Relaxed structures: Fm-3m ScAs(100) on P41212 MgAs4(101)

6 cells of ScAs(100) on 1 of MgAs4(101), with [001] along [010]; the film is strained by +2.0% and −1.3% in the plane and +0.0% along its normal. The learned potential PET-MAD placed the film on the substrate, for up to three pairs of terminations. DFT then relaxed up to 6 Å on each side of the interface, with the rest of the substrate held and the rest of the film rigid, and the same atoms of each slab alone.

The interface (110 As, 20 Mg and 30 Sc atoms), relaxed in r2SCAN+rVV10:
160
Lattice="5.4005 0 0 0 16.7407 0 0 0 51.2" pbc="T T F"
As 3.872 11.186 6.579
As 1.795 9.969 7.172
Mg 3.457 13.554 7.438
As 3.459 7.028 7.527
As 4.967 15.616 7.64
Mg 1.839 5.092 8.233
As 3.13 0.375 8.253
As 0.054 11.122 8.524
As 4.634 2.116 9.013
As 5.028 6.156 9.145
As 2.585 8.676 9.093
As 1.461 13.088 9.068
As 2.719 3.311 9.806
As 0.229 14.995 9.896
As 0.662 7.936 10.417
As 2.185 16.362 10.425
Mg 4.372 10.046 10.784
As 3.651 5.218 10.973
As 2.756 12.34 11.011
Mg 0.918 1.871 11.187
Mg 3.713 14.766 11.995
As 0.124 4.321 12.147
As 0.946 11.466 12.377
Mg 1.634 6.549 12.545
As 4.862 0.358 12.798
As 3.238 8.728 12.798
As 3.061 1.871 13.412
As 5.277 13.215 13.684
As 1.754 14.674 14.136
As 5.04 7.905 14.209
As 2.34 10.503 14.178
As 4.455 3.734 14.25
As 2.577 5.192 14.703
As 0.361 16.536 14.974
As 2.162 1.309 15.588
As 0.538 9.679 15.588
Mg 4.334 11.858 15.841
As 3.646 6.942 16.009
As 2.824 14.087 16.239
Mg 1.066 3.671 16.379
Mg 3.766 16.479 17.119
As 0.124 6.063 17.259
As 0.946 13.208 17.489
Mg 1.634 8.292 17.657
As 4.862 2.1 17.91
As 3.238 10.47 17.91
As 3.061 3.614 18.524
As 5.277 14.957 18.796
As 1.754 16.416 19.248
As 5.04 9.647 19.32
As 2.34 12.245 19.289
As 4.455 5.476 19.362
As 2.577 6.935 19.814
As 0.361 1.537 20.086
As 2.162 3.051 20.7
As 0.538 11.422 20.7
Mg 4.334 13.6 20.953
As 3.646 8.684 21.121
As 2.824 15.829 21.351
Mg 1.066 5.413 21.491
Mg 3.766 1.48 22.231
As 0.124 7.805 22.37
As 0.946 14.95 22.6
Mg 1.634 10.034 22.769
As 4.862 3.843 23.022
As 3.238 12.213 23.022
As 3.061 5.356 23.636
As 5.277 16.699 23.907
As 1.754 1.417 24.36
As 5.04 11.389 24.432
As 2.34 13.987 24.401
As 4.455 7.218 24.474
As 2.577 8.677 24.926
As 0.361 3.28 25.198
As 2.162 4.793 25.812
As 0.538 13.164 25.812
Mg 4.334 15.342 26.065
As 3.646 10.426 26.233
As 2.826 0.849 26.468
Mg 1.094 7.087 26.633
As 0.156 9.517 27.408
Mg 3.596 3.259 27.555
As 0.908 0.008 27.7
Mg 1.616 11.791 27.813
As 3.081 14.067 28.067
As 5.086 5.415 28.359
As 3.241 6.932 28.769
As 5.383 1.831 28.967
As 4.914 13.25 29.384
As 4.515 8.903 29.493
As 2.219 15.775 29.534
As 2.602 10.337 29.834
As 1.994 2.86 29.859
As 0.636 4.791 30.584
Mg 4.268 0.455 30.894
As 0.386 14.936 30.888
As 2.439 6.372 30.972
As 3.65 12.088 31.108
Mg 1.135 8.624 31.356
As 0.418 11.262 31.845
As 5.223 1.445 33.417
As 2.649 15.431 33.543
As 2.579 4.187 33.645
Sc 5.288 4.232 33.62
As 5.307 7.025 33.59
Sc 5.35 15.417 33.649
Sc 2.53 1.484 33.718
Sc 2.626 6.943 33.749
As 2.557 9.745 33.699
Sc 2.53 12.615 33.69
As 5.252 12.604 33.828
Sc 5.216 9.684 33.975
As 2.554 1.4 36.389
Sc 5.254 1.402 36.377
Sc 2.573 4.195 36.388
As 5.274 4.181 36.365
Sc 5.288 6.948 36.421
As 2.586 6.968 36.437
Sc 2.554 9.763 36.444
As 2.594 12.573 36.416
As 5.297 15.35 36.373
Sc 2.597 15.364 36.362
As 5.261 9.758 36.533
Sc 5.295 12.547 36.498
Sc 2.581 1.396 39.147
As 5.281 1.396 39.147
As 2.581 4.186 39.147
Sc 5.281 4.186 39.147
Sc 2.581 6.976 39.147
As 5.281 6.976 39.147
As 2.581 9.766 39.147
Sc 5.281 9.766 39.147
Sc 2.581 12.556 39.147
As 5.281 12.556 39.147
As 2.581 15.346 39.147
Sc 5.281 15.346 39.147
As 2.578 1.397 41.861
Sc 5.279 1.399 41.883
Sc 2.579 4.189 41.883
As 5.279 4.187 41.861
As 2.578 6.977 41.861
Sc 5.279 6.979 41.883
Sc 2.579 9.769 41.883
As 5.279 9.767 41.861
As 2.578 12.557 41.861
Sc 5.279 12.559 41.883
Sc 2.579 15.349 41.883
As 5.279 15.348 41.861
Sc 2.577 1.402 44.495
Sc 5.278 4.192 44.495
Sc 2.577 6.982 44.495
Sc 5.278 9.772 44.495
Sc 2.577 12.562 44.495
Sc 5.278 15.352 44.495
As 5.28 1.399 44.676
As 2.58 4.189 44.676
As 5.28 6.979 44.676
As 2.58 9.77 44.676
As 5.28 12.56 44.676
As 2.58 15.35 44.676

The strained slab of Fm-3m ScAs(100) alone (30 As and 30 Sc atoms), relaxed in r2SCAN+rVV10:
60
Lattice="5.4005 0 0 0 16.7407 0 0 0 25.6" pbc="T T F"
As 5.268 1.399 7.273
As 2.568 4.189 7.271
As 5.269 6.979 7.272
As 2.569 9.769 7.272
As 5.268 12.56 7.27
As 2.568 15.35 7.272
Sc 2.566 1.403 7.454
Sc 5.266 4.192 7.453
Sc 2.566 6.981 7.453
Sc 5.267 9.771 7.453
Sc 2.566 12.564 7.453
Sc 5.266 15.352 7.453
As 2.567 1.397 10.089
Sc 5.268 1.396 10.062
Sc 2.567 4.188 10.064
As 5.268 4.187 10.088
As 2.567 6.977 10.088
Sc 5.268 6.976 10.064
Sc 2.568 9.768 10.06
As 5.268 9.768 10.088
As 2.567 12.557 10.087
Sc 5.267 12.557 10.061
Sc 2.567 15.347 10.063
As 5.268 15.346 10.088
Sc 2.57 1.395 12.801
As 5.271 1.395 12.801
As 2.57 4.186 12.801
Sc 5.271 4.186 12.801
Sc 2.57 6.976 12.801
As 5.271 6.976 12.801
As 2.57 9.766 12.801
Sc 5.271 9.766 12.801
Sc 2.57 12.556 12.801
As 5.271 12.556 12.801
As 2.57 15.346 12.801
Sc 5.271 15.346 12.801
As 2.568 1.397 15.515
Sc 5.269 1.399 15.537
Sc 2.569 4.189 15.537
As 5.268 4.187 15.515
As 2.568 6.977 15.515
Sc 5.269 6.979 15.537
Sc 2.569 9.769 15.537
As 5.268 9.767 15.515
As 2.568 12.557 15.515
Sc 5.269 12.559 15.537
Sc 2.569 15.349 15.537
As 5.268 15.347 15.515
Sc 2.567 1.402 18.149
Sc 5.267 4.192 18.149
Sc 2.567 6.982 18.149
Sc 5.267 9.772 18.149
Sc 2.567 12.562 18.149
Sc 5.267 15.352 18.149
As 5.27 1.399 18.33
As 2.569 4.189 18.33
As 5.27 6.979 18.33
As 2.569 9.77 18.33
As 5.27 12.56 18.33
As 2.569 15.35 18.33

The interface (110 As, 20 Mg and 30 Sc atoms), relaxed in r2SCAN+rVV10:
160
Lattice="5.4005 0 0 0 16.7407 0 0 0 51.2" pbc="T T F"
As 5.225 2.978 6.76
Mg 0.984 0.729 7.045
As 3.163 6.896 7.492
As 4.896 15.334 7.546
Mg 1.516 4.723 7.776
As 0.354 9.462 7.96
As 3.266 0.215 8.313
As 5.265 11.658 8.443
As 1.867 12.971 8.885
As 4.599 2.192 8.989
As 4.891 6.103 9.002
As 2.426 8.657 9.002
As 2.619 3.394 9.718
As 0.437 14.798 9.732
As 0.49 7.893 10.312
As 2.222 16.315 10.416
Mg 4.312 10.128 10.637
As 3.618 5.212 10.908
As 2.816 12.314 11.017
Mg 1.041 1.891 11.21
Mg 3.815 14.707 11.88
As 0.124 4.321 12.068
As 0.946 11.466 12.298
Mg 1.634 6.549 12.466
As 4.862 0.358 12.719
As 3.238 8.728 12.72
As 3.061 1.871 13.334
As 5.277 13.215 13.605
As 5.04 7.905 14.13
As 2.34 10.503 14.099
As 1.754 14.674 14.057
As 4.455 3.734 14.172
As 2.577 5.192 14.624
As 0.361 16.536 14.895
As 2.162 1.309 15.51
As 0.538 9.679 15.509
Mg 4.334 11.858 15.763
As 3.646 6.942 15.931
As 2.824 14.087 16.161
Mg 1.066 3.671 16.3
Mg 3.766 16.479 17.041
As 0.124 6.063 17.18
As 0.946 13.208 17.41
Mg 1.634 8.292 17.578
As 4.862 2.1 17.831
As 3.238 10.47 17.831
As 3.061 3.614 18.445
As 5.277 14.957 18.717
As 5.04 9.647 19.242
As 2.34 12.245 19.211
As 1.754 16.416 19.169
As 4.455 5.476 19.283
As 2.577 6.935 19.736
As 0.361 1.537 20.007
As 2.162 3.051 20.621
As 0.538 11.422 20.621
Mg 4.334 13.6 20.874
As 3.646 8.684 21.043
As 2.824 15.829 21.273
Mg 1.066 5.413 21.412
Mg 3.766 1.48 22.152
As 0.124 7.805 22.292
As 0.946 14.95 22.522
Mg 1.634 10.034 22.69
As 4.862 3.843 22.943
As 3.238 12.213 22.943
As 3.061 5.356 23.557
As 5.277 16.699 23.829
As 1.754 1.417 24.281
As 2.34 13.987 24.322
As 4.455 7.218 24.395
As 5.04 11.389 24.354
As 2.577 8.677 24.847
As 0.361 3.28 25.119
As 2.162 4.793 25.733
As 0.538 13.164 25.733
Mg 4.334 15.342 25.986
As 3.646 10.426 26.154
As 2.814 0.823 26.372
Mg 1.029 7.15 26.512
Mg 3.747 3.213 27.233
As 0.158 9.58 27.352
As 0.949 16.689 27.624
Mg 1.619 11.817 27.831
As 3.298 13.937 28.122
As 4.815 5.555 28.185
As 3.081 7.243 28.525
As 5.117 1.695 29.013
As 1.63 3.183 29.264
As 2.305 15.712 29.419
As 4.462 9.015 29.451
As 5.074 13.054 29.562
As 2.508 10.349 29.931
As 0.592 5.251 30.342
As 1.834 7.393 30.657
As 3.25 2.657 30.929
As 0.645 14.797 30.926
Mg 4.197 0.106 31.015
Mg 3.452 5.294 30.968
As 3.938 11.721 31.367
As 0.123 1.816 33.372
As 0.008 7.432 33.389
As 2.91 15.838 33.393
As 2.788 4.658 33.481
Sc 2.72 7.473 33.514
As 2.68 10.193 33.523
Sc 5.382 10.269 33.457
Sc 2.79 13.029 33.504
Sc 2.809 1.829 33.573
Sc 0.102 4.661 33.552
As 0.106 13.029 33.59
Sc 0.218 15.748 33.607
Sc 0.103 1.852 36.193
As 2.805 1.875 36.241
As 0.096 4.646 36.212
Sc 2.796 4.665 36.237
As 2.77 7.441 36.221
Sc 0.071 7.46 36.19
As 0.072 10.23 36.207
Sc 2.776 10.248 36.228
As 2.794 13.037 36.234
Sc 2.843 15.816 36.215
Sc 0.09 13.008 36.255
As 0.138 15.817 36.254
As 0.097 1.864 38.95
Sc 2.797 1.864 38.95
Sc 0.097 4.654 38.95
As 2.797 4.654 38.95
As 0.097 7.444 38.95
Sc 2.797 7.444 38.95
Sc 0.097 10.234 38.95
As 2.797 10.234 38.95
As 0.097 13.024 38.95
Sc 2.797 13.024 38.95
Sc 0.097 15.814 38.95
As 2.797 15.814 38.95
Sc 0.095 1.867 41.686
As 2.794 1.865 41.663
As 0.094 4.655 41.663
Sc 2.795 4.657 41.686
Sc 0.095 7.447 41.686
As 2.794 7.445 41.663
As 0.094 10.236 41.663
Sc 2.795 10.237 41.686
Sc 0.095 13.027 41.686
As 2.794 13.026 41.663
As 0.094 15.816 41.663
Sc 2.795 15.817 41.686
Sc 2.793 1.87 44.298
Sc 0.093 4.66 44.298
Sc 2.793 7.45 44.298
Sc 0.093 10.241 44.298
Sc 2.793 13.031 44.298
Sc 0.093 15.821 44.298
As 0.095 1.867 44.479
As 2.796 4.658 44.479
As 0.095 7.448 44.479
As 2.796 10.238 44.479
As 0.095 13.028 44.479
As 2.796 15.818 44.479

The interface (110 As, 20 Mg and 30 Sc atoms), relaxed in r2SCAN+rVV10:
160
Lattice="5.4005 0 0 0 16.7407 0 0 0 53.76" pbc="T T F"
As 2.727 11.037 7.425
Mg 4.22 9.069 8.147
As 1.197 9.936 8.883
Mg 3.658 12.963 8.989
As 3.239 6.933 9.321
As 4.88 15.348 9.294
As 3.118 0.174 9.914
As 5.343 11.444 10.309
As 5.087 6.097 10.689
As 2.398 8.735 10.722
As 1.705 12.967 10.818
As 4.491 1.956 10.854
As 2.69 3.366 11.234
As 0.285 14.821 11.514
As 0.562 7.895 12.068
As 2.109 16.323 12.073
Mg 4.353 10.052 12.37
As 3.65 5.179 12.503
As 2.854 12.335 12.838
Mg 1.023 1.908 12.871
Mg 3.733 14.776 13.62
As 0.124 4.321 13.771
As 0.946 11.466 14.001
Mg 1.634 6.549 14.169
As 4.862 0.358 14.422
As 3.238 8.728 14.423
As 3.061 1.871 15.037
As 5.277 13.215 15.308
As 5.04 7.905 15.833
As 2.34 10.503 15.802
As 1.754 14.674 15.761
As 4.455 3.734 15.874
As 2.577 5.192 16.327
As 0.361 16.536 16.598
As 2.162 1.309 17.213
As 0.538 9.679 17.212
Mg 4.334 11.858 17.466
As 3.646 6.942 17.634
As 2.824 14.087 17.864
Mg 1.066 3.671 18.003
Mg 3.766 16.479 18.744
As 0.124 6.063 18.883
As 0.946 13.208 19.113
Mg 1.634 8.292 19.281
As 4.862 2.1 19.534
As 3.238 10.47 19.534
As 3.061 3.614 20.148
As 5.277 14.957 20.42
As 5.04 9.647 20.945
As 2.34 12.245 20.914
As 1.754 16.416 20.872
As 4.455 5.476 20.986
As 2.577 6.935 21.439
As 0.361 1.537 21.71
As 2.162 3.051 22.324
As 0.538 11.422 22.324
Mg 4.334 13.6 22.577
As 3.646 8.684 22.746
As 2.824 15.829 22.976
Mg 1.066 5.413 23.115
Mg 3.766 1.48 23.855
As 0.124 7.805 23.995
As 0.946 14.95 24.225
Mg 1.634 10.034 24.393
As 4.862 3.843 24.646
As 3.238 12.213 24.646
As 3.061 5.356 25.26
As 5.277 16.699 25.532
As 1.754 1.417 25.984
As 2.34 13.987 26.026
As 4.455 7.218 26.098
As 5.04 11.389 26.057
As 2.577 8.677 26.55
As 0.361 3.28 26.822
As 2.162 4.793 27.436
As 0.538 13.164 27.436
Mg 4.334 15.342 27.689
As 3.646 10.426 27.857
As 2.83 0.841 28.067
Mg 1.097 7.103 28.238
Mg 3.71 3.252 29.039
As 0.164 9.529 29.039
As 0.878 0.075 29.274
Mg 1.634 11.787 29.418
As 3.001 14.093 29.76
As 5.088 5.458 29.943
As 3.236 6.949 30.365
As 5.334 1.806 30.694
As 4.551 8.874 31.123
As 4.898 13.356 31.051
As 2.18 15.934 31.145
As 1.902 2.957 31.28
As 2.626 10.305 31.463
As 0.619 4.841 32.163
As 0.009 15.392 32.353
As 2.508 6.327 32.577
As 3.724 12.007 32.746
Mg 1.2 8.524 33.001
Mg 1.797 13.786 33.234
As 0.489 11.205 33.472
As 0.186 1.371 35.258
As 2.892 4.084 35.319
As 0.19 6.949 35.287
As 2.902 15.247 35.259
Sc 0.196 4.114 35.381
Sc 2.908 6.84 35.426
As 2.873 9.663 35.378
Sc 0.18 15.444 35.393
Sc 2.885 1.379 35.45
As 0.355 12.573 35.522
Sc 3.071 12.404 35.644
Sc 0.161 9.612 35.697
Sc 0.195 1.309 38.115
As 2.896 1.289 38.114
As 0.196 4.095 38.099
Sc 2.896 4.092 38.116
Sc 0.2 6.851 38.148
As 2.9 6.865 38.131
As 0.202 15.239 38.1
Sc 2.9 15.258 38.123
Sc 2.89 9.628 38.186
As 0.192 9.659 38.249
As 2.938 12.448 38.215
Sc 0.235 12.441 38.253
As 0.203 1.289 40.881
Sc 2.904 1.289 40.881
Sc 0.203 4.079 40.881
As 2.904 4.079 40.881
As 0.203 6.869 40.881
Sc 2.904 6.869 40.881
Sc 0.203 9.659 40.881
As 2.904 9.659 40.881
As 0.203 12.449 40.881
Sc 2.904 12.449 40.881
Sc 0.203 15.239 40.881
As 2.904 15.239 40.881
Sc 0.202 1.292 43.617
As 2.901 1.29 43.594
As 0.201 4.08 43.594
Sc 2.902 4.082 43.617
Sc 0.202 6.872 43.617
As 2.901 6.87 43.594
As 0.201 9.66 43.594
Sc 2.902 9.662 43.617
Sc 0.202 12.452 43.617
As 2.901 12.451 43.594
As 0.201 15.241 43.594
Sc 2.902 15.242 43.617
Sc 2.9 1.295 46.229
Sc 0.2 4.085 46.229
Sc 2.9 6.875 46.229
Sc 0.2 9.665 46.229
Sc 2.9 12.455 46.229
Sc 0.2 15.246 46.229
As 0.202 1.292 46.41
As 2.903 4.082 46.41
As 0.202 6.873 46.41
As 2.903 9.663 46.41
As 0.202 12.453 46.41
As 2.903 15.243 46.41
